Monoclinic Ba4Cd2As3P from first principles

Ba4Cd2As3P was derived from Ba2MgAs2 (Ibam; itself a constructed crystal) by replacing Mg by Cd, then replacing 25% of the As by P in an ordered pattern.

The geometry is from HSE06 (VASP, 520 eV cutoff) under symmetry constraints. Values from r2SCAN (VASP) and the machine-learned potential PET-OMat-S follow a separate relaxation.

Computing times, on virtual CPUs of a shared AMD EPYC server
Method | k-points | One run
HSE06 (VASP) | 2×2×2 | 4.3 min on 12 CPUs
r2SCAN (VASP) | 5×5×5 | 4 min on 16 CPUs
MS-B86bl (VASP) | 5×5×5 | 9.7 min on 6 CPUs
PET-OMat-S | n/a | under 1 s on 1 CPU
One run is the wall time to compute the 10-atom cell from scratch, at fixed geometry with those k-points, plus any analysis of its bands, orbitals and charges, which differs between methods. Semilocal runs correct the energies, forces and stresses of HSE06 (VASP) for a coarse k-mesh, and a single run's time leaves them out.

The formation energy's elemental references include orthorhombic P. The HSE06 k-mesh is coarse, which can put its gap about 0.1 eV off.

data_Ba4Cd2As3P
_symmetry_space_group_name_H-M 'Cm'
_symmetry_Int_Tables_number 8
_cell_length_a 15.144
_cell_length_b 6.681
_cell_length_c 7.199
_cell_angle_alpha 90
_cell_angle_beta 117.73
_cell_angle_gamma 90
loop_
_atom_site_label
_atom_site_fract_x
_atom_site_fract_y
_atom_site_fract_z
Cd1 0.0029 0.2538 0.0014
P1 0.6099 0 0.8884
As1 0.3872 0 0.1081
As2 0.8877 0 0.6716
As3 0.1136 0 0.3302
Ba1 0.8557 0 0.1692
Ba2 0.1395 0 0.82
Ba3 0.6386 0 0.4643
Ba4 0.3621 0 0.5453

Property | HSE06 | r2SCAN | PET-OMat-S
Band gap (eV) | 1.36 | 1.04 | n/a
Formation energy (eV/atom) | −1.034 | −1.100 | −0.871
Volume per atom (Å³) | 32.24 | 32.39 | 33.11
Bulk modulus (GPa) | n/a | n/a | 37
Harmonic-mean electron mass (m_e) | n/a | 0.600 | n/a

In HSE06 the gap is indirect; the valence edge is mainly As p; the conduction edge is mainly Ba d. PBEsol in the program GPAW disagrees on the band gap, giving 0.60 eV.

At 0 K, PET-OMat-S finds no imaginary vibration in a supercell of 80 atoms.